Relaxed structures from a DFT study of an adlayer of acac on Ru(10-11)

They can include metastable forms and reference structures, such as a clean host or a free molecule. Learned potentials proposed many of the starting structures, and made any amorphous part.

A slab (C10H14O4Ru96), relaxed in rev-vdW-DF2 with the first 48 atoms held:
124
Lattice="12.7002 0 0 -2.2867 12.4927 0 0 0 27.5" pbc="T T F"
Ru -0.196 1.928 6
Ru 6.154 1.928 6
Ru 1.54 4.01 6
Ru 7.89 4.01 6
Ru 3.275 6.092 6
Ru 9.625 6.092 6
Ru -1.339 8.174 6
Ru 5.011 8.174 6
Ru 0.396 10.256 6
Ru 6.746 10.256 6
Ru 2.132 12.338 6
Ru 8.482 12.338 6
Ru 2.401 1.528 6.343
Ru 8.751 1.528 6.343
Ru 4.136 3.61 6.343
Ru 10.486 3.61 6.343
Ru -0.478 5.692 6.343
Ru 5.872 5.692 6.343
Ru 1.257 7.774 6.343
Ru 7.607 7.774 6.343
Ru 2.993 9.856 6.343
Ru 9.343 9.856 6.343
Ru -1.622 11.938 6.343
Ru 4.728 11.938 6.343
Ru 4.419 1.61 8.058
Ru 10.769 1.61 8.058
Ru -0.196 3.692 8.058
Ru 6.154 3.692 8.058
Ru 1.54 5.774 8.058
Ru 7.89 5.774 8.058
Ru 3.275 7.856 8.058
Ru 9.625 7.856 8.058
Ru -1.339 9.939 8.058
Ru 5.011 9.939 8.058
Ru 0.396 12.021 8.058
Ru 6.746 12.021 8.058
Ru 0.665 1.21 8.401
Ru 7.015 1.21 8.401
Ru 2.401 3.292 8.401
Ru 8.751 3.292 8.401
Ru 4.136 5.374 8.401
Ru 10.486 5.374 8.401
Ru -0.478 7.456 8.401
Ru 5.872 7.456 8.401
Ru 1.257 9.539 8.401
Ru 7.607 9.539 8.401
Ru 2.993 11.621 8.401
Ru 9.343 11.621 8.401
Ru 4.401 3.392 10.115
Ru -0.208 5.46 10.148
Ru 6.151 5.461 10.142
Ru 7.886 7.542 10.12
Ru -1.35 11.718 10.14
Ru 2.674 1.3 10.15
Ru 9.018 1.289 10.168
Ru 10.784 3.389 10.176
Ru 1.534 7.546 10.152
Ru 3.279 9.61 10.168
Ru 9.618 9.619 10.152
Ru 5.017 11.712 10.18
Ru 5.266 0.904 10.473
Ru 11.606 0.89 10.47
Ru 0.651 2.982 10.472
Ru 7.006 2.982 10.494
Ru 2.391 5.057 10.481
Ru 8.75 5.061 10.472
Ru 4.126 7.148 10.476
Ru 10.483 7.138 10.483
Ru -0.482 9.231 10.476
Ru 5.869 9.218 10.466
Ru 1.263 11.306 10.487
Ru 7.59 11.32 10.48
Ru 0.969 0.95 12.124
Ru 9.037 3.029 12.107
Ru 2.687 3.051 12.136
Ru 4.451 5.108 12.135
Ru -0.167 7.209 12.142
Ru 6.184 7.2 12.112
Ru 1.553 9.269 12.136
Ru 7.947 9.26 12.123
Ru 3.272 11.34 12.117
Ru 9.639 11.356 12.127
Ru 7.298 0.981 12.159
Ru 10.795 5.155 12.182
Ru 0.682 4.761 12.415
Ru 2.401 6.817 12.418
Ru 10.507 8.931 12.422
Ru -0.506 10.971 12.407
Ru 9.905 0.534 12.478
Ru 3.53 0.574 12.512
Ru 5.247 2.686 12.48
Ru 11.686 2.664 12.533
Ru 7.018 4.766 12.51
Ru 8.761 6.87 12.497
Ru 4.142 8.836 12.49
Ru 5.933 10.992 12.532
O 6.101 1.339 13.934
O 9.569 5.491 13.922
C 5.221 0.295 14.145
O 10.97 1.478 14.12
C 8.679 4.455 14.128
O 5.224 9.809 14.109
C 9.213 3.098 14.209
C 3.471 11.432 14.221
H 3.017 0.922 14.314
H 6.498 5.136 14.313
C 10.651 2.786 14.401
C 4.91 11.117 14.403
H 8.531 2.377 14.685
H 2.799 10.708 14.707
C 3.979 0.643 14.917
C 7.444 4.807 14.913
H 4.143 1.567 15.491
H -0.223 3.118 15.508
C 11.415 3.398 15.549
H 7.096 3.967 15.526
H 11.33 4.493 15.519
H 7.631 5.707 15.517
H 6.747 11.473 15.493
H 7.832 0.306 15.579
C 5.676 11.708 15.56
H 1.365 12.311 15.563
H 10.993 3.038 16.506
H 5.283 11.295 16.509

A slab (C10H14O4Ru96), relaxed in rev-vdW-DF2 with the first 48 atoms held:
124
Lattice="12.7002 0 0 -2.2867 12.4927 0 0 0 27.5" pbc="T T F"
Ru -0.196 1.928 6
Ru 6.154 1.928 6
Ru 1.54 4.01 6
Ru 7.89 4.01 6
Ru 3.275 6.092 6
Ru 9.625 6.092 6
Ru -1.339 8.174 6
Ru 5.011 8.174 6
Ru 0.396 10.256 6
Ru 6.746 10.256 6
Ru 2.132 12.338 6
Ru 8.482 12.338 6
Ru 2.401 1.528 6.343
Ru 8.751 1.528 6.343
Ru 4.136 3.61 6.343
Ru 10.486 3.61 6.343
Ru -0.478 5.692 6.343
Ru 5.872 5.692 6.343
Ru 1.257 7.774 6.343
Ru 7.607 7.774 6.343
Ru 2.993 9.856 6.343
Ru 9.343 9.856 6.343
Ru -1.622 11.938 6.343
Ru 4.728 11.938 6.343
Ru 4.419 1.61 8.058
Ru 10.769 1.61 8.058
Ru -0.196 3.692 8.058
Ru 6.154 3.692 8.058
Ru 1.54 5.774 8.058
Ru 7.89 5.774 8.058
Ru 3.275 7.856 8.058
Ru 9.625 7.856 8.058
Ru -1.339 9.939 8.058
Ru 5.011 9.939 8.058
Ru 0.396 12.021 8.058
Ru 6.746 12.021 8.058
Ru 0.665 1.21 8.401
Ru 7.015 1.21 8.401
Ru 2.401 3.292 8.401
Ru 8.751 3.292 8.401
Ru 4.136 5.374 8.401
Ru 10.486 5.374 8.401
Ru -0.478 7.456 8.401
Ru 5.872 7.456 8.401
Ru 1.257 9.539 8.401
Ru 7.607 9.539 8.401
Ru 2.993 11.621 8.401
Ru 9.343 11.621 8.401
Ru 2.668 1.297 10.148
Ru 9.038 1.295 10.136
Ru 4.415 3.381 10.148
Ru 10.764 3.378 10.125
Ru 6.149 5.449 10.137
Ru -0.2 5.459 10.149
Ru 3.272 9.624 10.141
Ru 4.99 11.717 10.096
Ru 1.545 7.537 10.159
Ru 7.865 7.553 10.168
Ru 9.608 9.617 10.176
Ru -1.33 11.716 10.177
Ru 5.258 0.896 10.467
Ru 11.626 0.897 10.472
Ru 0.659 2.976 10.485
Ru 7.013 2.983 10.461
Ru 2.404 5.064 10.482
Ru 8.746 5.072 10.469
Ru 4.142 7.14 10.487
Ru 10.459 7.157 10.482
Ru -0.5 9.217 10.461
Ru 5.85 9.226 10.504
Ru 1.245 11.308 10.467
Ru 7.596 11.301 10.501
Ru 7.325 0.953 12.117
Ru 2.714 3.047 12.134
Ru 9.056 3.055 12.122
Ru 4.451 5.079 12.148
Ru 10.821 5.107 12.137
Ru -0.164 7.189 12.117
Ru 1.581 9.291 12.103
Ru 3.289 11.365 12.12
Ru 9.631 11.354 12.116
Ru 0.973 0.982 12.18
Ru 6.161 7.175 12.235
Ru 7.891 9.272 12.198
Ru 3.56 0.594 12.411
Ru 5.291 2.627 12.413
Ru 7.053 4.696 12.414
Ru 0.675 4.762 12.419
Ru 8.781 6.79 12.426
Ru 9.894 0.615 12.495
Ru 11.638 2.709 12.504
Ru 2.369 6.753 12.487
Ru 10.488 8.837 12.489
Ru -0.421 10.991 12.525
Ru 5.823 11.051 12.467
Ru 4.165 8.964 12.61
O 12.449 1.313 13.922
O 6.767 9.915 13.921
O 3.663 7.419 13.97
C 11.57 0.265 14.124
O -1.118 9.791 14.11
C 4.875 6.773 14.208
C 9.825 11.406 14.218
H 9.39 0.967 14.296
C 5.991 7.676 14.306
C 5.648 9.13 14.259
C -1.436 11.098 14.399
H 4.053 4.812 14.733
H 9.145 10.681 14.691
C 10.322 0.601 14.895
H 6.853 7.377 14.922
C 4.763 5.567 15.108
H 5.742 5.088 15.246
H 4.733 10.759 15.372
H 1.531 0.31 15.517
H 10.509 1.476 15.535
C 4.969 9.692 15.501
H 0.399 11.434 15.487
C -0.663 11.708 15.541
H 7.669 12.234 15.468
H 4.037 9.153 15.719
H 4.391 5.919 16.09
H 5.652 9.58 16.364
H -1.073 11.341 16.5

A slab (C15H21O6Ru96), relaxed in rev-vdW-DF2 with the first 48 atoms held:
138
Lattice="12.7002 0 0 -2.2867 12.4927 0 0 0 27.5" pbc="T T F"
Ru -0.196 1.928 6
Ru 6.154 1.928 6
Ru 1.54 4.01 6
Ru 7.89 4.01 6
Ru 3.275 6.092 6
Ru 9.625 6.092 6
Ru -1.339 8.174 6
Ru 5.011 8.174 6
Ru 0.396 10.256 6
Ru 6.746 10.256 6
Ru 2.132 12.338 6
Ru 8.482 12.338 6
Ru 2.401 1.528 6.343
Ru 8.751 1.528 6.343
Ru 4.136 3.61 6.343
Ru 10.486 3.61 6.343
Ru -0.478 5.692 6.343
Ru 5.872 5.692 6.343
Ru 1.257 7.774 6.343
Ru 7.607 7.774 6.343
Ru 2.993 9.856 6.343
Ru 9.343 9.856 6.343
Ru -1.622 11.938 6.343
Ru 4.728 11.938 6.343
Ru 4.419 1.61 8.058
Ru 10.769 1.61 8.058
Ru -0.196 3.692 8.058
Ru 6.154 3.692 8.058
Ru 1.54 5.774 8.058
Ru 7.89 5.774 8.058
Ru 3.275 7.856 8.058
Ru 9.625 7.856 8.058
Ru -1.339 9.939 8.058
Ru 5.011 9.939 8.058
Ru 0.396 12.021 8.058
Ru 6.746 12.021 8.058
Ru 0.665 1.21 8.401
Ru 7.015 1.21 8.401
Ru 2.401 3.292 8.401
Ru 8.751 3.292 8.401
Ru 4.136 5.374 8.401
Ru 10.486 5.374 8.401
Ru -0.478 7.456 8.401
Ru 5.872 7.456 8.401
Ru 1.257 9.539 8.401
Ru 7.607 9.539 8.401
Ru 2.993 11.621 8.401
Ru 9.343 11.621 8.401
Ru 2.679 1.292 10.146
Ru 4.406 3.39 10.109
Ru 6.15 5.457 10.146
Ru 7.877 7.555 10.109
Ru 9.621 9.621 10.146
Ru -1.352 11.719 10.109
Ru 9.022 1.286 10.167
Ru 10.781 3.386 10.175
Ru -0.206 5.45 10.167
Ru 1.552 7.55 10.175
Ru 3.265 9.615 10.167
Ru 5.023 11.714 10.175
Ru 5.276 0.903 10.47
Ru 11.614 0.885 10.469
Ru 0.652 2.989 10.471
Ru 7.016 2.977 10.492
Ru 2.385 5.049 10.468
Ru 8.747 5.068 10.47
Ru 10.487 7.142 10.492
Ru 4.122 7.154 10.472
Ru -0.482 9.232 10.47
Ru 5.856 9.213 10.468
Ru 1.258 11.306 10.492
Ru 7.594 11.318 10.472
Ru 0.997 0.931 12.118
Ru 2.705 3.03 12.115
Ru 9.041 3.022 12.107
Ru 4.468 5.095 12.118
Ru -0.187 7.187 12.108
Ru 6.177 7.194 12.115
Ru 7.939 9.259 12.118
Ru 3.284 11.351 12.107
Ru 9.648 11.358 12.115
Ru 7.306 0.977 12.163
Ru 10.777 5.141 12.162
Ru 1.549 9.305 12.163
Ru 9.914 0.525 12.475
Ru 3.556 0.597 12.508
Ru 5.26 2.682 12.48
Ru 11.698 2.661 12.532
Ru 0.685 4.689 12.475
Ru 7.027 4.761 12.509
Ru 2.469 6.825 12.532
Ru 8.731 6.847 12.48
Ru 4.156 8.854 12.475
Ru 10.498 8.925 12.508
Ru -0.499 11.011 12.48
Ru 5.94 10.989 12.532
O 6.109 1.341 13.939
O 9.58 5.506 13.939
O 0.351 9.67 13.939
C 5.222 0.299 14.139
O 10.978 1.478 14.108
C 8.693 4.465 14.139
O 1.751 5.642 14.107
C -0.535 8.627 14.14
O 5.221 9.806 14.108
C 9.225 3.105 14.21
C -0.002 7.268 14.21
C 3.468 11.433 14.21
H 3.027 0.936 14.318
H 6.498 5.099 14.318
H 9.969 9.26 14.319
C 10.663 2.789 14.398
C 1.436 6.952 14.398
C 4.906 11.117 14.398
H 8.543 2.385 14.686
H -0.684 6.547 14.687
H 2.785 10.712 14.686
C 3.981 0.641 14.92
C 7.452 4.807 14.92
C 10.923 8.967 14.92
H 4.152 1.554 15.511
H -0.209 3.135 15.504
H 7.122 3.97 15.548
H 7.622 5.72 15.509
H 3.265 7.303 15.5
H 10.594 8.128 15.546
H -1.608 9.879 15.512
H 6.734 11.461 15.505
H 1.363 12.296 15.547
H 7.828 0.301 15.58
C 11.421 3.374 15.564
H 11.296 4.466 15.58
C 2.194 7.537 15.564
H 2.065 8.628 15.585
C 5.663 11.702 15.564
H 11.017 2.964 16.509
H 1.794 7.121 16.508
H 5.258 11.293 16.509

A slab (C15H21O6Ru96), relaxed in rev-vdW-DF2 with the first 48 atoms held:
138
Lattice="12.7002 0 0 -2.2867 12.4927 0 0 0 27.5" pbc="T T F"
Ru -0.196 1.928 6
Ru 6.154 1.928 6
Ru 1.54 4.01 6
Ru 7.89 4.01 6
Ru 3.275 6.092 6
Ru 9.625 6.092 6
Ru -1.339 8.174 6
Ru 5.011 8.174 6
Ru 0.396 10.256 6
Ru 6.746 10.256 6
Ru 2.132 12.338 6
Ru 8.482 12.338 6
Ru 2.401 1.528 6.343
Ru 8.751 1.528 6.343
Ru 4.136 3.61 6.343
Ru 10.486 3.61 6.343
Ru -0.478 5.692 6.343
Ru 5.872 5.692 6.343
Ru 1.257 7.774 6.343
Ru 7.607 7.774 6.343
Ru 2.993 9.856 6.343
Ru 9.343 9.856 6.343
Ru -1.622 11.938 6.343
Ru 4.728 11.938 6.343
Ru 4.419 1.61 8.058
Ru 10.769 1.61 8.058
Ru -0.196 3.692 8.058
Ru 6.154 3.692 8.058
Ru 1.54 5.774 8.058
Ru 7.89 5.774 8.058
Ru 3.275 7.856 8.058
Ru 9.625 7.856 8.058
Ru -1.339 9.939 8.058
Ru 5.011 9.939 8.058
Ru 0.396 12.021 8.058
Ru 6.746 12.021 8.058
Ru 0.665 1.21 8.401
Ru 7.015 1.21 8.401
Ru 2.401 3.292 8.401
Ru 8.751 3.292 8.401
Ru 4.136 5.374 8.401
Ru 10.486 5.374 8.401
Ru -0.478 7.456 8.401
Ru 5.872 7.456 8.401
Ru 1.257 9.539 8.401
Ru 7.607 9.539 8.401
Ru 2.993 11.621 8.401
Ru 9.343 11.621 8.401
Ru 2.672 1.3 10.126
Ru 4.404 3.393 10.102
Ru 6.15 5.455 10.145
Ru 7.876 7.556 10.112
Ru 9.621 9.622 10.147
Ru -1.354 11.716 10.114
Ru 9.024 1.286 10.166
Ru 10.782 3.385 10.177
Ru -0.206 5.448 10.168
Ru 1.553 7.549 10.176
Ru 3.264 9.611 10.161
Ru 5.026 11.718 10.172
Ru 5.274 0.903 10.466
Ru 11.615 0.887 10.474
Ru 0.652 2.988 10.473
Ru 7.017 2.976 10.49
Ru 2.382 5.051 10.47
Ru 8.746 5.068 10.471
Ru 10.486 7.141 10.494
Ru 4.123 7.152 10.474
Ru -0.483 9.228 10.467
Ru 5.855 9.216 10.473
Ru 1.254 11.308 10.481
Ru 7.593 11.317 10.475
Ru 1.028 0.927 12.121
Ru 2.712 3.013 12.112
Ru 9.041 3.022 12.108
Ru 4.468 5.089 12.118
Ru -0.187 7.186 12.106
Ru 6.173 7.196 12.119
Ru 7.937 9.262 12.122
Ru 3.27 11.356 12.08
Ru 9.652 11.361 12.118
Ru 7.303 0.981 12.168
Ru 10.779 5.14 12.165
Ru 1.548 9.303 12.157
Ru 9.91 0.525 12.475
Ru 3.577 0.587 12.502
Ru 5.25 2.67 12.489
Ru 11.7 2.662 12.53
Ru 0.686 4.686 12.475
Ru 7.026 4.761 12.506
Ru 2.471 6.824 12.531
Ru 8.73 6.848 12.479
Ru 4.151 8.863 12.474
Ru 10.501 8.927 12.511
Ru -0.481 11.018 12.49
Ru 5.925 10.995 12.537
O 6.113 1.374 13.921
O 9.58 5.502 13.941
O 0.356 9.666 13.935
O 10.983 1.474 14.103
C 8.696 4.458 14.14
O 1.752 5.641 14.107
C -0.534 8.626 14.137
O 5.163 9.838 14.117
C 5.166 0.372 14.175
C 9.23 3.1 14.211
C -0.002 7.266 14.208
C 3.406 11.483 14.173
H 6.504 5.107 14.317
H 9.975 9.271 14.32
C 10.669 2.784 14.397
C 1.436 6.95 14.398
C 4.84 11.15 14.389
H 2.717 10.763 14.644
H 8.548 2.379 14.687
H -0.684 6.546 14.685
C 7.452 4.795 14.918
C 10.928 8.97 14.921
H 3.768 1.726 15.179
C 4.223 0.736 15.318
H 1.138 12.478 15.421
H -0.201 3.127 15.5
H 7.113 3.95 15.53
H 7.625 5.697 15.524
H 3.265 7.295 15.502
H 10.595 8.132 15.546
H -1.597 9.88 15.513
H 6.662 11.507 15.504
H 7.752 0.345 15.564
C 11.429 3.367 15.563
H 11.305 4.458 15.582
C 2.196 7.539 15.561
H 2.077 8.632 15.573
C 5.591 11.746 15.554
H 4.806 0.747 16.26
H 11.027 2.954 16.507
H 1.791 7.135 16.508
H 5.181 11.341 16.498

A slab (C15H21O6Ru96), relaxed in rev-vdW-DF2 with the first 48 atoms held:
138
Lattice="12.7002 0 0 -2.2867 12.4927 0 0 0 27.5" pbc="T T F"
Ru -0.196 1.928 6
Ru 6.154 1.928 6
Ru 1.54 4.01 6
Ru 7.89 4.01 6
Ru 3.275 6.092 6
Ru 9.625 6.092 6
Ru -1.339 8.174 6
Ru 5.011 8.174 6
Ru 0.396 10.256 6
Ru 6.746 10.256 6
Ru 2.132 12.338 6
Ru 8.482 12.338 6
Ru 2.401 1.528 6.343
Ru 8.751 1.528 6.343
Ru 4.136 3.61 6.343
Ru 10.486 3.61 6.343
Ru -0.478 5.692 6.343
Ru 5.872 5.692 6.343
Ru 1.257 7.774 6.343
Ru 7.607 7.774 6.343
Ru 2.993 9.856 6.343
Ru 9.343 9.856 6.343
Ru -1.622 11.938 6.343
Ru 4.728 11.938 6.343
Ru 4.419 1.61 8.058
Ru 10.769 1.61 8.058
Ru -0.196 3.692 8.058
Ru 6.154 3.692 8.058
Ru 1.54 5.774 8.058
Ru 7.89 5.774 8.058
Ru 3.275 7.856 8.058
Ru 9.625 7.856 8.058
Ru -1.339 9.939 8.058
Ru 5.011 9.939 8.058
Ru 0.396 12.021 8.058
Ru 6.746 12.021 8.058
Ru 0.665 1.21 8.401
Ru 7.015 1.21 8.401
Ru 2.401 3.292 8.401
Ru 8.751 3.292 8.401
Ru 4.136 5.374 8.401
Ru 10.486 5.374 8.401
Ru -0.478 7.456 8.401
Ru 5.872 7.456 8.401
Ru 1.257 9.539 8.401
Ru 7.607 9.539 8.401
Ru 2.993 11.621 8.401
Ru 9.343 11.621 8.401
Ru 9.019 1.312 10.129
Ru -0.223 5.475 10.127
Ru 1.536 7.541 10.149
Ru 7.883 7.539 10.14
Ru 3.271 9.629 10.115
Ru 5.004 11.7 10.144
Ru 2.692 1.301 10.178
Ru 4.402 3.369 10.165
Ru 10.75 3.398 10.161
Ru 6.173 5.468 10.167
Ru 9.63 9.624 10.156
Ru -1.338 11.693 10.164
Ru 5.264 0.911 10.473
Ru 11.636 0.909 10.486
Ru 0.649 2.986 10.473
Ru 6.99 2.965 10.466
Ru 2.389 5.06 10.493
Ru 8.722 5.08 10.494
Ru 4.127 7.141 10.459
Ru 10.477 7.15 10.484
Ru -0.48 9.241 10.463
Ru 5.891 9.215 10.48
Ru 1.255 11.3 10.465
Ru 7.622 11.289 10.481
Ru 0.952 0.932 12.125
Ru 7.312 0.942 12.122
Ru 9.043 3.015 12.127
Ru 4.42 5.109 12.099
Ru -0.137 7.19 12.116
Ru 6.156 7.205 12.134
Ru 1.584 9.282 12.112
Ru 7.911 9.255 12.149
Ru 3.339 11.339 12.118
Ru 9.64 11.395 12.129
Ru 2.69 3.059 12.163
Ru 10.762 5.146 12.154
Ru 9.865 0.568 12.395
Ru 5.888 11.019 12.404
Ru 3.618 0.58 12.529
Ru 5.291 2.614 12.471
Ru 11.614 2.655 12.493
Ru 0.667 4.749 12.467
Ru 7.048 4.712 12.516
Ru 2.419 6.841 12.514
Ru 4.16 8.948 12.491
Ru 10.565 8.938 12.535
Ru -0.45 10.942 12.475
Ru 8.751 6.838 12.569
O 4.975 7.581 13.919
O 1.476 3.392 13.95
O 8.288 8.38 14.034
C 0.614 2.329 14.136
O 6.34 3.553 14.128
O 10.058 6.035 14.071
C 4.079 6.554 14.133
O 0.645 11.877 14.107
C 1.174 0.989 14.229
C 4.601 5.191 14.203
H 11.158 3.074 14.332
H 1.906 7.223 14.324
C 2.615 0.694 14.405
C 6.036 4.866 14.398
C 9.456 9.035 14.403
H 0.51 0.258 14.714
H 3.914 4.475 14.679
C 10.869 6.887 14.665
C 10.65 8.28 14.722
H 8.522 10.967 14.713
C 12.057 2.63 14.914
C 2.852 6.912 14.928
H -0.191 5.518 14.953
C 9.19 10.266 15.24
H -1.296 8.836 15.283
H 11.671 1.739 15.423
H 4.448 1.049 15.499
H 7.874 5.185 15.487
C 6.817 5.486 15.53
C -0.75 6.281 15.514
H 6.755 6.582 15.477
H 3.045 7.821 15.517
H 10.13 10.778 15.487
C 3.377 1.283 15.565
H 3.248 2.375 15.58
H -0.439 3.433 15.637
H 2.519 6.077 15.558
H -0.054 7.046 15.88
H 8.694 9.963 16.18
H 11.473 5.795 16.385
H 2.981 0.874 16.514
H 6.391 5.152 16.494

A slab (C15H21O6Ru96), relaxed in rev-vdW-DF2 with the first 48 atoms held:
138
Lattice="12.7002 0 0 -2.2867 12.4927 0 0 0 27.5" pbc="T T F"
Ru -0.196 1.928 6
Ru 6.154 1.928 6
Ru 1.54 4.01 6
Ru 7.89 4.01 6
Ru 3.275 6.092 6
Ru 9.625 6.092 6
Ru -1.339 8.174 6
Ru 5.011 8.174 6
Ru 0.396 10.256 6
Ru 6.746 10.256 6
Ru 2.132 12.338 6
Ru 8.482 12.338 6
Ru 2.401 1.528 6.343
Ru 8.751 1.528 6.343
Ru 4.136 3.61 6.343
Ru 10.486 3.61 6.343
Ru -0.478 5.692 6.343
Ru 5.872 5.692 6.343
Ru 1.257 7.774 6.343
Ru 7.607 7.774 6.343
Ru 2.993 9.856 6.343
Ru 9.343 9.856 6.343
Ru -1.622 11.938 6.343
Ru 4.728 11.938 6.343
Ru 4.419 1.61 8.058
Ru 10.769 1.61 8.058
Ru -0.196 3.692 8.058
Ru 6.154 3.692 8.058
Ru 1.54 5.774 8.058
Ru 7.89 5.774 8.058
Ru 3.275 7.856 8.058
Ru 9.625 7.856 8.058
Ru -1.339 9.939 8.058
Ru 5.011 9.939 8.058
Ru 0.396 12.021 8.058
Ru 6.746 12.021 8.058
Ru 0.665 1.21 8.401
Ru 7.015 1.21 8.401
Ru 2.401 3.292 8.401
Ru 8.751 3.292 8.401
Ru 4.136 5.374 8.401
Ru 10.486 5.374 8.401
Ru -0.478 7.456 8.401
Ru 5.872 7.456 8.401
Ru 1.257 9.539 8.401
Ru 7.607 9.539 8.401
Ru 2.993 11.621 8.401
Ru 9.343 11.621 8.401
Ru 9.015 1.316 10.136
Ru -0.213 5.465 10.122
Ru 6.147 5.466 10.148
Ru 1.541 7.533 10.146
Ru 7.89 7.53 10.148
Ru 3.28 9.63 10.139
Ru 9.621 9.63 10.15
Ru 4.999 11.707 10.14
Ru 2.689 1.31 10.173
Ru 4.39 3.397 10.156
Ru 10.753 3.398 10.159
Ru -1.341 11.694 10.161
Ru 5.262 0.914 10.47
Ru 11.625 0.913 10.481
Ru 0.647 2.983 10.474
Ru 6.99 2.975 10.476
Ru 2.37 5.066 10.489
Ru 8.729 5.067 10.479
Ru 4.131 7.151 10.468
Ru 10.48 7.157 10.472
Ru -0.459 9.237 10.48
Ru 5.903 9.221 10.459
Ru 1.263 11.28 10.482
Ru 7.614 11.292 10.487
Ru 0.942 0.94 12.115
Ru 7.301 0.968 12.134
Ru 9.03 3.022 12.14
Ru 4.423 5.135 12.147
Ru 10.756 5.15 12.144
Ru -0.154 7.161 12.102
Ru 6.179 7.165 12.117
Ru 3.319 11.396 12.118
Ru 9.632 11.397 12.128
Ru 2.697 3.053 12.175
Ru 1.584 9.242 12.164
Ru 7.902 9.241 12.159
Ru 9.858 0.572 12.399
Ru 5.296 2.676 12.409
Ru 7.005 4.693 12.417
Ru 5.881 11.028 12.398
Ru 3.6 0.585 12.529
Ru 11.606 2.658 12.5
Ru 0.662 4.744 12.463
Ru 10.562 8.941 12.524
Ru 4.226 8.95 12.498
Ru -0.471 10.956 12.467
Ru 2.389 6.835 12.57
Ru 8.738 6.809 12.59
O 1.462 3.397 13.935
O 3.689 5.936 14.012
O 10.134 6.058 14.041
C 0.588 2.348 14.13
O 2.059 8.354 14.073
O 8.287 8.366 14.056
O 0.6 11.888 14.117
C 1.142 1.006 14.22
H 11.126 3.084 14.319
C 2.582 0.712 14.395
C 3.277 8.94 14.416
C 9.448 9.032 14.42
C 4.631 6.724 14.516
C 10.985 6.95 14.539
C 4.479 8.136 14.588
H 0.478 0.275 14.704
C 10.675 8.324 14.685
H 8.486 10.95 14.726
C 12.036 2.664 14.908
H -0.158 5.489 14.896
H 2.392 10.85 14.893
H 5.882 5.036 15.009
H 5.293 8.642 15.116
H -1.266 8.902 15.219
C 9.173 10.265 15.25
C -0.556 6.412 15.336
C 3.117 10.14 15.315
H 11.656 1.786 15.443
C 5.662 6.048 15.379
H 6.589 6.635 15.429
H 0.258 7.147 15.403
H 4.417 1.06 15.487
C 3.35 1.322 15.541
H 3.249 2.416 15.516
H 4.08 10.65 15.456
H 10.107 10.796 15.479
H -0.465 3.49 15.606
H 8.699 9.962 16.201
H 2.74 9.812 16.301
H 5.248 5.96 16.401
H -0.919 6.191 16.358
H 2.944 0.953 16.502
